Relaxed point defects in BaGe2O5 (Cmce)

Each is one defect in a periodic cell, named by the atoms that it adds and removes. Nearby atoms may have rearranged, and its site needn't be the most stable one. Unless it was free, the lattice is the bulk crystal's, which may come from another functional.

One O vacancy (Ba12Ge24O59, charge -1, atomic moments summing to 0.8 μB), loosely relaxed in r2SCAN:
95
Lattice="-8.319 -4.937 0 8.319 -4.937 0 0 0 14.3577" pbc="T T T"
Ba -0.001 -8.276 1.239
Ba -2.761 -3.329 1.184
Ba 2.763 -3.33 1.183
O -4.112 -5.84 1.321
O -1.426 -5.831 1.328
O 1.428 -5.833 1.327
O 4.114 -5.84 1.32
O -1.346 -0.898 1.326
O 1.347 -0.897 1.324
O -5.528 -3.285 1.405
O 0.001 -3.28 1.432
O 5.529 -3.286 1.404
Ge -5.544 -4.982 2.013
Ge 0.001 -4.982 2.032
Ge 5.545 -4.982 2.012
Ge -2.791 -6.638 2.601
Ge 2.793 -6.639 2.6
Ge 0 -1.704 2.647
O -2.772 -4.988 3.421
O 2.774 -4.99 3.421
O 1.412 -2.483 3.55
O 0.001 -0.097 3.476
O -4.171 -7.378 3.583
O -1.409 -7.391 3.559
O 1.411 -7.391 3.559
O 4.175 -7.378 3.579
O -1.409 -2.484 3.553
O -5.531 -4.991 3.752
O 0.002 -5.002 3.778
O 5.533 -4.991 3.752
Ge 0.001 -6.656 4.591
Ge -2.748 -1.709 4.585
Ge 2.749 -1.71 4.585
Ge -2.801 -4.98 5.173
Ge 2.802 -4.983 5.172
Ge 0.002 -9.807 5.281
O -4.216 -5.854 5.848
O 4.217 -5.857 5.847
O -2.827 -3.282 5.753
O 2.827 -3.288 5.753
O -1.462 -1.016 5.831
O 1.464 -1.017 5.831
O -1.397 -5.804 5.906
O 1.399 -5.806 5.908
Ba -5.587 -3.348 5.956
Ba 0.002 -3.313 5.975
Ba 5.585 -3.345 5.956
Ba -5.549 -6.544 8.262
Ba 0.002 -6.512 8.323
Ba 5.551 -6.541 8.261
O -1.422 -8.95 8.483
O 1.425 -8.952 8.483
O -4.204 -4.023 8.5
O -1.347 -4.021 8.519
O 1.35 -4.021 8.521
O 4.207 -4.023 8.498
O -2.777 -6.586 8.611
O 2.781 -6.586 8.611
O 0.002 -1.652 8.614
Ge 0.001 -9.815 9.178
Ge -2.781 -4.883 9.196
Ge 2.785 -4.883 9.197
Ge -2.775 -8.159 9.766
Ge 2.777 -8.159 9.766
Ge 0.001 -3.217 9.786
O -5.55 -4.89 10.563
O 0.001 -4.885 10.586
O 5.552 -4.89 10.563
O -1.386 -7.433 10.757
O 1.385 -7.433 10.754
O -4.162 -2.499 10.769
O -1.383 -2.491 10.778
O 1.383 -2.491 10.781
O 4.162 -2.499 10.766
O 0.001 -9.824 10.925
O -2.774 -4.891 10.942
O 2.776 -4.891 10.943
Ge 0.001 -8.171 11.744
Ge -2.773 -3.232 11.752
Ge 2.775 -3.232 11.752
Ge -5.543 -4.896 12.309
Ge 0.002 -4.891 12.331
Ge 5.546 -4.896 12.309
O 0.001 -6.597 12.913
O -2.776 -1.657 12.916
O 2.779 -1.657 12.916
O -1.344 -8.977 13.006
O 1.346 -8.976 13.005
O -4.119 -4.04 13.013
O -1.428 -4.037 13.024
O 1.43 -4.038 13.025
O 4.122 -4.038 13.012
Ba -2.766 -6.552 13.227
Ba 2.77 -6.551 13.226
Ba 0 -1.608 13.232

One O vacancy (Ba12Ge24O59, charge +1, atomic moments summing to 0.7 μB), relaxed in r2SCAN:
95
Lattice="-8.319 -4.937 0 8.319 -4.937 0 0 0 14.3577" pbc="T T T"
Ba -0.002 -8.263 1.212
Ba -2.783 -3.328 1.182
Ba 2.778 -3.327 1.182
O -4.119 -5.836 1.329
O -1.429 -5.835 1.329
O 1.424 -5.836 1.331
O 4.114 -5.834 1.327
O -1.349 -0.895 1.334
O 1.344 -0.894 1.333
O -2.769 -8.212 1.421
O 2.764 -8.212 1.421
O -0.003 -3.269 1.432
Ge -5.545 -4.976 2.021
Ge -0.002 -4.976 2.02
Ge 5.539 -4.976 2.021
Ge -2.775 -6.633 2.601
Ge 2.771 -6.633 2.601
Ge -0.002 -1.698 2.616
O -2.775 -4.973 3.402
O 2.771 -4.973 3.402
O -0.002 -0.038 3.414
O -4.161 -7.37 3.583
O -1.385 -7.369 3.579
O 1.383 -7.369 3.582
O 4.159 -7.37 3.579
O -1.39 -2.435 3.589
O 1.388 -2.435 3.585
O -5.548 -4.973 3.764
O -0.002 -4.971 3.764
O 5.544 -4.973 3.764
Ge -0.002 -6.63 4.57
Ge -2.777 -1.694 4.572
Ge 2.773 -1.694 4.572
Ge -2.779 -4.968 5.146
Ge 2.774 -4.968 5.146
Ge -0.003 -0.033 5.159
O -0.002 -8.2 5.739
O -2.776 -3.267 5.74
O 2.772 -3.267 5.74
O -4.203 -5.83 5.837
O -1.349 -5.826 5.835
O 1.345 -5.825 5.837
O 4.199 -5.831 5.836
O -1.429 -0.895 5.844
O 1.425 -0.896 5.842
Ba -5.548 -3.317 6.002
Ba -0.002 -3.32 6.003
Ba 5.544 -3.318 6.002
Ba -5.559 -6.539 8.283
Ba -0.001 -6.528 8.278
Ba 5.556 -6.538 8.283
O -1.429 -8.939 8.489
O 1.427 -8.94 8.487
O -4.206 -4.038 8.51
O -1.348 -4.009 8.536
O 1.345 -4.007 8.539
O 4.203 -4.04 8.508
O -2.77 -6.59 8.615
O 2.767 -6.59 8.615
O -0.001 -1.618 8.675
Ge -2.774 -4.888 9.203
Ge 2.771 -4.889 9.203
Ge -0.001 -9.768 9.268
Ge -2.778 -8.179 9.741
Ge 2.774 -8.179 9.74
Ge -0.002 -3.219 9.806
O -5.673 -4.916 10.544
O 5.667 -4.916 10.544
O -0.003 -4.892 10.604
O -1.363 -7.467 10.75
O 1.355 -7.468 10.745
O -4.186 -2.524 10.775
O -1.373 -2.483 10.822
O 1.365 -2.484 10.828
O 4.177 -2.524 10.77
O -2.807 -4.901 10.95
O 2.802 -4.902 10.95
Ge -0.002 -8.066 11.803
Ge -2.782 -3.244 11.759
Ge 2.779 -3.244 11.759
Ge -5.541 -4.936 12.283
Ge -0.001 -4.875 12.347
Ge 5.538 -4.936 12.284
O -1.27 -9.072 12.895
O 1.267 -9.071 12.894
O -2.792 -1.679 12.925
O 2.789 -1.679 12.924
O -0.002 -6.587 12.956
O -4.156 -4.059 13.013
O -1.447 -4.059 13.042
O 1.444 -4.062 13.044
O 4.153 -4.056 13.011
Ba 2.782 -6.556 13.25
Ba -2.785 -6.556 13.25
Ba -0.002 -1.67 13.332

N in place of one O atom (Ba12Ge24NO59, charge +1), loosely relaxed in r2SCAN:
96
Lattice="-8.319 -4.937 0 8.319 -4.937 0 0 0 14.3577" pbc="T T T"
Ba 0 -8.253 1.19
Ba -2.776 -3.322 1.186
Ba 2.776 -3.319 1.177
O -4.122 -5.827 1.329
O -1.431 -5.826 1.328
O 1.429 -5.826 1.331
O 4.12 -5.825 1.332
O -1.347 -0.894 1.33
O 1.35 -0.893 1.334
O -2.773 -8.203 1.423
O 2.78 -8.202 1.442
O -0.001 -3.266 1.428
Ge -5.546 -4.967 2.032
Ge -0.001 -4.971 2.019
Ge 5.547 -4.967 2.022
Ge -2.774 -6.626 2.598
Ge 2.774 -6.627 2.603
Ge -0.002 -1.694 2.605
O -2.78 -4.969 3.408
O 2.773 -4.968 3.408
O 0 -0.036 3.406
O -4.161 -7.366 3.584
O -1.392 -7.365 3.585
O 1.386 -7.365 3.587
O 4.16 -7.363 3.589
O -1.389 -2.43 3.59
O 1.385 -2.433 3.586
O -5.549 -4.971 3.774
O -0.004 -4.97 3.762
O 5.548 -4.969 3.765
Ge -0.004 -6.629 4.566
Ge -2.776 -1.69 4.573
Ge 2.771 -1.695 4.569
Ge -0.005 -0.035 5.15
Ge -2.779 -4.97 5.151
Ge 2.771 -4.97 5.152
O -0.005 -8.204 5.737
O 2.772 -3.265 5.747
O -4.203 -5.83 5.847
O -1.349 -5.829 5.839
O 1.342 -5.828 5.838
O 4.2 -5.826 5.843
O -2.783 -3.269 5.751
O -1.431 -0.894 5.844
O 1.421 -0.895 5.842
Ba -5.553 -3.317 5.985
Ba -0.009 -3.324 5.985
Ba 5.55 -3.322 5.987
Ba 2.773 -1.645 8.231
Ba 5.549 -6.563 8.277
Ba -0.015 -6.537 8.267
O 1.448 -8.928 8.449
O -1.402 -9.007 8.495
O 1.329 -4.061 8.489
O -1.397 -4.042 8.517
O 4.216 -4.041 8.514
O -2.766 -6.619 8.612
O 2.799 -6.584 8.576
O -4.302 -4.139 8.64
O 0.003 -1.68 8.582
Ge 0.043 -9.837 9.144
Ge -2.786 -4.93 9.233
Ge 2.77 -4.886 9.186
Ge 2.707 -8.089 9.742
Ge -2.764 -8.188 9.766
Ge -0.004 -3.241 9.765
O -0.047 -4.9 10.566
O 5.68 -4.923 10.562
O -1.335 -7.489 10.722
O 1.416 -2.552 10.723
O 1.405 -7.293 10.764
O -6.233 -4.854 10.771
O -4.232 -2.593 10.819
O -1.397 -2.501 10.754
O 4.178 -2.498 10.765
N -7.737 -4.894 10.936
O 2.843 -4.911 10.928
O -2.88 -4.929 10.977
Ge 2.786 -3.256 11.734
Ge 0.058 -8.126 11.751
Ge -2.767 -3.254 11.756
Ge 0.003 -4.896 12.309
Ge 5.559 -4.92 12.307
Ge -5.599 -4.884 12.53
O -1.282 -9.042 12.94
O -0.011 -6.592 12.919
O -2.786 -1.684 12.903
O 2.766 -1.679 12.941
O -1.431 -4.044 13.001
O 1.44 -4.05 12.993
O 4.151 -4.038 12.997
O -4.119 -4.068 13.051
O 1.366 -8.886 13.19
Ba -2.758 -6.574 13.238
Ba 2.784 -6.514 13.256
Ba -0.014 -1.649 13.276

N in place of one O atom (Ba12Ge24NO59, charge +3, atomic moments summing to 1.5 μB), loosely relaxed in r2SCAN:
96
Lattice="-8.319 -4.937 0 8.319 -4.937 0 0 0 14.3577" pbc="T T T"
Ba 0.043 -8.295 0.918
Ba 2.771 -3.373 0.977
Ba -2.784 -3.335 1.061
O -1.339 -0.937 1.199
O 4.087 -5.858 1.297
O -4.151 -5.815 1.313
O 1.4 -1.029 1.323
O -2.689 -8.2 1.373
O -1.398 -5.966 1.411
O 1.419 -5.886 1.356
O 0.037 -3.312 1.422
O 2.721 -8.232 1.492
Ge 5.557 -5.011 1.809
Ge 0.01 -4.999 2.006
Ge -5.603 -4.992 2.053
Ge -2.883 -6.625 2.42
Ge 2.731 -6.642 2.604
Ge 0.039 -1.752 2.553
O -8.188 -4.956 3.174
O -2.7 -5.134 3.431
O 2.754 -4.967 3.393
O 4.253 -2.587 3.475
O -1.413 -2.412 3.488
O 4.139 -7.383 3.551
O 5.654 -4.955 3.598
O 1.36 -7.33 3.7
O -5.499 -5.06 3.809
O -0.058 -4.894 3.751
O 1.343 -2.381 3.761
O -1.246 -7.667 4.104
Ge 7.32 -4.515 4.382
Ge 2.952 -1.833 4.434
Ge -2.819 -1.76 4.527
Ge 0.076 -6.426 4.635
Ge 2.758 -4.948 5.137
Ge -2.749 -5.037 5.17
O 6.72 -5.751 5.611
O -2.764 -3.318 5.687
O 2.79 -3.235 5.726
O -4.214 -5.907 5.807
O 4.178 -5.805 5.779
O -1.291 -5.815 5.901
O 1.325 -5.784 5.892
N 0.231 -9.051 5.959
Ba -5.449 -3.275 6.1
Ba -0.025 -3.118 6.098
O -7.451 -5.139 6.255
Ba 5.434 -3.271 6.427
Ba 5.552 -6.54 8.442
O -1.413 -8.961 8.535
Ba -5.539 -6.527 8.518
Ba 0.021 -6.504 8.456
O -4.186 -4.037 8.502
O -1.334 -4.016 8.509
O 1.355 -4.019 8.51
O 1.456 -8.942 8.551
O -2.767 -6.593 8.638
O 2.787 -6.592 8.615
O 4.193 -4.03 8.564
O 0.013 -1.649 8.607
Ge 0.021 -9.821 9.205
Ge -2.756 -4.876 9.204
Ge 2.76 -4.897 9.222
Ge -2.755 -8.168 9.839
Ge 2.783 -8.167 9.799
Ge 0.009 -3.234 9.787
O -5.52 -4.888 10.607
O 0.02 -4.89 10.594
O 5.565 -4.897 10.603
O -1.362 -7.426 10.783
O 1.407 -7.426 10.792
O -4.134 -2.502 10.762
O -1.37 -2.502 10.778
O 1.406 -2.503 10.768
O 4.174 -2.495 10.799
O 0.02 -9.833 10.945
O -2.752 -4.896 10.945
O 2.789 -4.901 10.963
Ge 0.022 -8.184 11.755
Ge -2.759 -3.248 11.762
Ge 2.779 -3.249 11.768
Ge -5.526 -4.916 12.348
Ge 0.012 -4.911 12.337
Ge 5.561 -4.922 12.345
O 0.016 -6.611 12.936
O -2.766 -1.685 12.933
O 2.786 -1.683 12.936
O -1.333 -8.986 13.014
O 1.365 -8.993 13.026
O -4.103 -4.051 13.032
O -1.414 -4.061 13.039
O 1.438 -4.05 13.026
O 4.139 -4.058 13.04
Ba -2.758 -6.559 13.107
Ba 2.792 -6.564 13.129
Ba 0.006 -1.625 13.133

N in place of one O atom (Ba12Ge24NO59, atomic moments summing to 0.7 μB), loosely relaxed in r2SCAN:
96
Lattice="-8.319 -4.937 0 8.319 -4.937 0 0 0 14.3577" pbc="T T T"
Ba -0.002 -8.257 1.144
Ba -2.776 -3.325 1.146
Ba 2.771 -3.324 1.146
O -4.123 -5.831 1.328
O -1.43 -5.831 1.325
O 1.426 -5.832 1.326
O 4.118 -5.83 1.326
O -1.349 -0.897 1.335
O 1.345 -0.896 1.333
O -2.779 -8.206 1.431
O 2.774 -8.206 1.431
O -0.002 -3.272 1.433
Ge -5.548 -4.971 2.023
Ge -0.002 -4.977 2.019
Ge 5.542 -4.972 2.023
Ge -2.776 -6.632 2.596
Ge 2.771 -6.632 2.597
Ge -0.002 -1.697 2.605
O -2.775 -4.971 3.4
O 2.772 -4.971 3.4
O -0.002 -0.035 3.403
O -4.163 -7.365 3.583
O -1.389 -7.367 3.581
O 1.387 -7.367 3.584
O 4.161 -7.365 3.58
O -1.388 -2.432 3.589
O 1.386 -2.432 3.585
O -5.548 -4.971 3.767
O -0.001 -4.973 3.763
O 5.545 -4.971 3.767
Ge -0.002 -6.633 4.566
Ge -2.775 -1.694 4.571
Ge 2.771 -1.694 4.571
Ge -2.776 -4.972 5.144
Ge 2.771 -4.971 5.144
Ge -0.003 -0.036 5.148
O -0.003 -8.206 5.736
O -2.777 -3.269 5.74
O 2.773 -3.269 5.74
O -4.202 -5.83 5.839
O -1.349 -5.832 5.835
O 1.344 -5.831 5.836
O 4.198 -5.831 5.838
O -1.43 -0.894 5.84
O 1.426 -0.895 5.839
Ba -5.548 -3.32 6.022
Ba -0.002 -3.322 6.017
Ba 5.543 -3.32 6.022
Ba -5.545 -6.553 8.32
Ba 5.543 -6.553 8.319
Ba 0 -6.548 8.311
O -1.432 -8.97 8.486
O 1.429 -8.971 8.485
O -4.213 -4.053 8.518
O 4.211 -4.054 8.517
O -1.352 -4.048 8.492
O 1.349 -4.047 8.493
O -2.776 -6.604 8.597
O 2.774 -6.604 8.597
O -0.001 -1.681 8.57
Ge -0.001 -9.84 9.17
Ge -2.773 -4.903 9.193
Ge 2.771 -4.903 9.194
Ge -2.766 -8.172 9.772
Ge 2.763 -8.171 9.772
Ge -0.001 -3.236 9.76
O -5.649 -4.891 10.6
O -0.002 -4.898 10.565
O 5.646 -4.892 10.6
O -1.397 -2.514 10.74
O 1.394 -2.515 10.742
O -1.397 -7.412 10.76
O 1.391 -7.411 10.756
O -4.168 -2.509 10.763
O 4.163 -2.509 10.759
O -2.806 -4.903 10.938
O 2.803 -4.904 10.938
N 0.001 -0.005 10.988
Ge -0.001 -8.147 11.744
Ge -2.775 -3.24 11.742
Ge 2.772 -3.241 11.741
Ge -5.549 -4.894 12.35
Ge -0.001 -4.895 12.309
Ge 5.547 -4.894 12.349
O -0.002 -6.593 12.915
O -2.774 -1.669 12.917
O 2.772 -1.668 12.916
O -4.112 -4.039 13.018
O -1.429 -4.041 13.004
O 1.426 -4.041 13.004
O 4.11 -4.038 13.017
O -1.367 -8.961 13.055
O 1.365 -8.959 13.055
Ba -2.775 -6.544 13.202
Ba 2.772 -6.544 13.202
Ba -0.001 -1.633 13.251

N in place of one O atom (Ba12Ge24NO59, charge +2, atomic moments summing to 0.8 μB), loosely relaxed in r2SCAN:
96
Lattice="-8.319 -4.937 0 8.319 -4.937 0 0 0 14.3577" pbc="T T T"
Ba 0.062 -8.281 0.972
Ba 2.789 -3.369 1.02
Ba -2.763 -3.382 1.116
O -1.329 -0.948 1.199
O -2.725 -8.224 1.305
O -4.113 -5.87 1.345
O 1.431 -5.885 1.344
O 4.088 -5.885 1.275
O 1.41 -1.027 1.345
O -1.397 -5.897 1.35
O -5.563 -3.318 1.481
O 0.061 -3.309 1.454
Ge 5.55 -5.02 1.768
Ge 0.021 -5.008 2.023
Ge -5.55 -5.017 2.05
Ge -2.753 -6.686 2.506
Ge 2.741 -6.648 2.602
Ge 0.034 -1.737 2.58
O -8.21 -4.943 3.195
O -2.773 -5.079 3.401
O 2.762 -4.962 3.383
O 4.245 -2.586 3.49
O -1.423 -2.418 3.486
O -1.37 -7.503 3.575
O 4.15 -7.376 3.558
O 5.595 -4.952 3.566
O 1.395 -7.329 3.675
O -5.536 -5.067 3.814
O -0.055 -4.942 3.768
O 1.319 -2.374 3.794
Ge 7.224 -4.415 4.309
Ge 2.945 -1.841 4.434
Ge -2.809 -1.741 4.539
Ge 0.02 -6.525 4.633
Ge -2.802 -5.003 5.138
Ge 2.731 -4.957 5.128
N -0.278 -8.223 5.577
O 6.762 -5.714 5.578
O -2.777 -3.289 5.7
O 2.771 -3.24 5.731
O -4.263 -5.887 5.812
O 4.169 -5.799 5.779
O -1.391 -5.817 5.856
O 1.307 -5.764 5.883
Ba -5.483 -3.311 6.045
Ba -0.04 -3.168 6.038
Ba 5.378 -3.267 6.436
O 0.392 -8.805 6.512
Ba 0.053 -6.572 8.417
Ba -2.753 -1.642 8.413
O -4.147 -4.079 8.523
O -1.298 -4.066 8.51
O 1.382 -4.062 8.523
O -1.405 -8.999 8.569
Ba -5.507 -6.566 8.556
O 2.806 -6.644 8.631
O -6.789 -4.116 8.621
O 4.214 -4.08 8.589
O 0.041 -1.684 8.591
O -2.739 -6.638 8.661
Ge 2.779 -4.951 9.239
Ge -8.279 -4.926 9.218
Ge -2.718 -4.918 9.219
Ge -5.501 -3.291 9.823
Ge 0.039 -3.282 9.785
Ge -2.721 -8.214 9.862
O 0.053 -4.939 10.594
O 5.59 -4.946 10.62
O -5.457 -4.939 10.654
O -1.332 -7.465 10.802
O 1.441 -7.477 10.81
O -4.101 -2.542 10.776
O -1.343 -2.541 10.767
O 1.434 -2.547 10.774
O 4.202 -2.541 10.82
O -8.276 -4.945 10.962
O -2.707 -4.937 10.96
O 2.814 -4.947 10.978
Ge 0.05 -8.228 11.767
Ge -2.723 -3.287 11.772
Ge 2.805 -3.295 11.786
Ge 0.038 -4.952 12.338
Ge -5.494 -4.956 12.39
Ge 5.588 -4.958 12.359
O 0.044 -6.649 12.942
O -2.73 -1.723 12.944
O -1.305 -9.022 13.028
O -1.38 -4.086 13.035
O 1.464 -4.091 13.033
O 2.809 -1.729 12.96
O 1.387 -9.037 13.051
O -4.068 -4.086 13.058
O 4.161 -4.101 13.05
Ba -2.733 -6.586 13.17
Ba 2.818 -6.607 13.164
Ba 0.035 -1.672 13.166

N in place of one O atom (Ba12Ge24NO59, charge -1), loosely relaxed in r2SCAN:
96
Lattice="-8.319 -4.937 0 8.319 -4.937 0 0 0 14.3577" pbc="T T T"
Ba -0.002 -8.256 1.114
Ba -2.772 -3.326 1.114
Ba 2.769 -3.325 1.115
O -4.124 -5.831 1.334
O -1.429 -5.831 1.331
O 1.427 -5.831 1.333
O 4.121 -5.83 1.334
O -1.348 -0.899 1.344
O 1.346 -0.898 1.343
O -2.783 -8.205 1.442
O 2.781 -8.205 1.443
O -0.002 -3.273 1.441
Ge -5.547 -4.971 2.032
Ge -0.002 -4.977 2.027
Ge 5.545 -4.97 2.032
Ge -2.775 -6.634 2.6
Ge 2.773 -6.634 2.6
Ge -0.001 -1.698 2.608
O -2.774 -4.971 3.404
O 2.773 -4.971 3.404
O -0.001 -0.036 3.413
O -4.162 -7.364 3.59
O -1.388 -7.366 3.588
O 1.388 -7.366 3.591
O 4.162 -7.364 3.587
O -1.387 -2.431 3.594
O 1.387 -2.432 3.592
O -5.547 -4.971 3.776
O -0.001 -4.974 3.772
O 5.545 -4.971 3.776
Ge -0.001 -6.636 4.575
Ge -2.773 -1.697 4.579
Ge 2.772 -1.697 4.579
Ge -2.775 -4.974 5.148
Ge 2.772 -4.974 5.149
Ge -0.001 -0.039 5.159
O -0.001 -8.207 5.744
O -2.776 -3.272 5.742
O 2.774 -3.272 5.743
O -4.2 -5.832 5.844
O -1.348 -5.835 5.841
O 1.346 -5.834 5.843
O 4.198 -5.833 5.843
O -1.43 -0.897 5.847
O 1.428 -0.898 5.845
Ba -0.001 -3.324 6.048
Ba -5.549 -3.322 6.063
Ba 5.547 -3.323 6.062
Ba 0 -6.579 8.363
Ba -5.563 -6.536 8.364
Ba 5.561 -6.536 8.365
O -1.424 -8.979 8.53
O 1.423 -8.98 8.527
O -1.344 -4.051 8.478
O -4.195 -4.037 8.486
O 1.344 -4.05 8.48
O 4.195 -4.039 8.487
O -2.778 -6.601 8.588
O 2.777 -6.601 8.587
O -0.001 -1.673 8.601
Ge -2.773 -4.898 9.181
Ge 2.772 -4.898 9.181
Ge 0.001 -9.853 9.328
Ge -2.763 -8.177 9.773
Ge 2.761 -8.176 9.774
Ge -0.001 -3.235 9.758
O -5.481 -4.888 10.59
O 0 -4.899 10.56
O 5.485 -4.889 10.592
O -4.151 -2.497 10.74
O -1.404 -2.529 10.735
O 1.4 -2.528 10.737
O 4.149 -2.499 10.738
O -1.42 -7.409 10.784
O 1.417 -7.409 10.782
O -2.757 -4.905 10.923
O 2.758 -4.904 10.924
N 0.006 -0.03 11.081
Ge -0.004 -8.207 11.731
Ge -2.783 -3.248 11.734
Ge 2.779 -3.247 11.735
Ge -5.58 -4.889 12.333
Ge -0.002 -4.909 12.305
Ge 5.575 -4.889 12.335
O -0.001 -6.605 12.908
O -2.769 -1.668 12.91
O 2.767 -1.668 12.909
O -4.112 -4.04 13.002
O -1.424 -4.045 13.006
O 1.421 -4.046 13.007
O 4.109 -4.039 13.004
O -1.405 -8.929 13.118
O 1.405 -8.929 13.122
Ba -2.782 -6.538 13.16
Ba 2.779 -6.54 13.161
Ba -0.001 -1.614 13.177

One interstitial Ag atom (AgBa12Ge24O60, charge +1), loosely relaxed in r2SCAN:
97
Lattice="-8.319 -4.937 0 8.319 -4.937 0 0 0 14.3577" pbc="T T T"
Ba 2.875 -3.339 0.775
Ba -0.019 -8.171 1.021
O 6.908 -5.638 1.03
Ba -2.848 -3.361 0.974
O -4.182 -5.844 1.317
O -1.48 -5.846 1.3
O 1.426 -5.694 1.285
O 4.09 -5.864 1.421
O -5.557 -3.299 1.449
O -0.078 -3.213 1.421
O 1.319 -0.972 1.372
O 5.494 -3.289 1.504
Ge -5.592 -4.999 2.045
Ge -0.064 -4.949 1.954
Ge 5.555 -5.027 2.143
Ge -0.299 -1.458 2.356
Ge 2.77 -6.651 2.619
Ge -2.818 -6.633 2.582
O -1.974 -2.003 3.014
O -0.313 -9.641 3.171
O 1.264 -7.321 3.401
O -2.876 -4.927 3.356
Ag 1.714 -3.293 3.435
O 2.796 -5.03 3.54
O -4.256 -7.29 3.601
O -1.51 -7.267 3.695
O -0.095 -4.941 3.725
O 3.95 -7.336 3.841
O -5.736 -4.994 3.794
O 5.311 -4.835 3.882
O 0.389 -1.908 3.986
Ge 0.014 -6.652 4.547
Ge 5.484 -6.553 4.599
Ge -5.316 -6.46 4.831
Ge 0.123 -0.177 4.87
Ge -2.592 -4.915 5.078
Ge 2.895 -5.015 5.308
O 0.116 -8.304 5.594
O -2.597 -3.226 5.652
O -1.349 -0.905 5.695
O 1.4 -5.852 5.835
O 2.884 -3.271 5.84
O -6.741 -5.805 5.914
O -1.231 -5.789 5.863
O -4.011 -5.732 5.895
O 4.296 -5.849 6.021
Ba -2.589 -8.281 6.054
Ba -5.522 -3.32 6.113
Ba 0.067 -3.293 6.268
Ba 0.066 -6.572 8.325
Ba -2.715 -1.63 8.338
Ba -5.475 -6.573 8.382
O -1.361 -9.005 8.48
O 1.486 -8.99 8.508
O -4.139 -4.064 8.491
O -1.292 -4.056 8.513
O 1.413 -4.072 8.508
O 4.264 -4.059 8.502
O -2.709 -6.628 8.585
O 2.825 -6.632 8.59
O 0.055 -1.695 8.595
Ge -8.259 -4.924 9.171
Ge -2.719 -4.93 9.177
Ge 2.842 -4.933 9.178
Ge -2.711 -8.206 9.743
Ge -5.494 -3.263 9.76
Ge 0.051 -3.266 9.773
O 5.611 -4.929 10.546
O -5.486 -4.925 10.559
O 0.058 -4.928 10.556
O -1.322 -7.458 10.713
O -4.101 -2.522 10.726
O 1.448 -2.515 10.72
O 4.227 -2.525 10.742
O 1.452 -7.465 10.764
O -1.323 -2.525 10.761
O -8.256 -4.927 10.914
O -2.715 -4.925 10.92
O 2.835 -4.933 10.92
Ge 0.043 -8.203 11.714
Ge -2.73 -3.264 11.713
Ge 2.824 -3.265 11.684
Ge -5.517 -4.924 12.298
Ge 0.037 -4.928 12.296
Ge 5.606 -4.937 12.285
O -1.303 -8.975 12.949
O 0.041 -6.624 12.89
O -2.745 -1.698 12.879
O 2.819 -1.697 12.874
O 1.384 -9.012 13.002
O -4.088 -4.064 12.968
O -1.384 -4.07 12.991
O 1.47 -4.056 12.951
O 4.179 -4.076 12.962
Ba -2.718 -6.559 13.122
Ba 0.024 -1.626 13.137
Ba 2.798 -6.586 13.156

One interstitial Ag atom (AgBa12Ge24O60, charge +3), loosely relaxed in r2SCAN:
97
Lattice="-8.319 -4.937 0 8.319 -4.937 0 0 0 14.3577" pbc="T T T"
Ba 2.754 -3.295 0.84
Ba 0.076 -8.269 1.008
Ba -2.721 -3.309 0.973
O -1.203 -0.93 1.121
O -4.08 -5.709 1.194
O 4.121 -5.871 1.292
O 5.531 -3.304 1.287
O -1.324 -5.881 1.376
O 1.516 -5.778 1.404
O 1.424 -0.96 1.404
O 2.787 -8.195 1.471
O 0.082 -3.289 1.466
Ge 5.659 -5.067 1.669
Ge -5.52 -4.959 2.079
Ge 0.074 -4.956 2.089
Ge -2.809 -6.405 2.359
Ge 2.785 -6.645 2.592
Ge 0.018 -1.691 2.581
O -4.66 -6.997 3.241
O -2.854 -4.862 3.317
O 8.26 -4.914 3.32
O -1.487 -2.437 3.386
O 5.714 -5.187 3.495
O 2.843 -4.873 3.524
O 1.301 -7.262 3.575
Ag 4.54 -3.694 3.636
O -2.151 -7.431 3.725
O 4.047 -7.318 3.714
O -0.102 -5.002 3.828
O -5.682 -4.829 3.822
O 1.153 -2.347 3.862
Ge -2.743 -1.799 4.558
Ge -5.731 -6.464 4.687
Ge 0.133 -6.545 4.771
Ge -2.752 -5.02 5.06
Ge 8.301 -4.939 5.066
Ge 2.794 -4.937 5.333
O -0.053 -8.169 5.682
O -4.182 -5.876 5.747
O -2.734 -3.32 5.697
O -1.431 -0.906 5.729
O -1.33 -5.851 5.823
O 2.82 -3.2 5.773
O -6.928 -5.684 5.937
O 4.298 -5.729 5.853
O 1.382 -5.818 5.959
Ba -5.485 -3.323 6.162
Ba -0.018 -3.275 6.186
Ba -2.687 -8.197 6.454
Ba -5.523 -6.561 8.42
Ba -2.739 -1.629 8.416
O 1.466 -8.985 8.527
Ba 0.051 -6.555 8.489
O -4.166 -4.066 8.498
O -1.311 -4.056 8.516
O 1.381 -4.067 8.501
O -1.372 -8.998 8.557
O -2.73 -6.622 8.641
O 2.81 -6.623 8.605
O 4.231 -4.056 8.551
O 0.031 -1.687 8.61
Ge -8.262 -4.93 9.219
Ge -2.74 -4.908 9.199
Ge 2.8 -4.925 9.206
Ge -2.732 -8.198 9.833
Ge 2.81 -8.198 9.787
Ge 0.032 -3.262 9.782
O -5.504 -4.916 10.59
O 0.04 -4.915 10.592
O 5.591 -4.925 10.597
O -4.113 -2.518 10.746
O 1.435 -2.522 10.736
O -1.341 -7.456 10.792
O 1.429 -7.459 10.782
O -1.345 -2.522 10.774
O 4.201 -2.512 10.782
O -2.731 -4.915 10.938
O 2.811 -4.925 10.944
O -8.271 -4.92 10.959
Ge -2.741 -3.262 11.744
Ge 2.804 -3.265 11.728
Ge 0.048 -8.206 11.77
Ge -5.507 -4.919 12.333
Ge 0.027 -4.931 12.333
Ge 5.591 -4.93 12.337
O 0.045 -6.627 12.941
O -2.74 -1.692 12.927
O 2.803 -1.691 12.907
O -1.307 -9.003 13.026
O 1.39 -9.001 13.036
O -4.081 -4.051 13.002
O -1.394 -4.072 13.025
O 1.455 -4.06 12.993
O 4.155 -4.074 13.005
Ba -2.734 -6.577 13.083
Ba 2.815 -6.571 13.122
Ba 0.036 -1.629 13.092
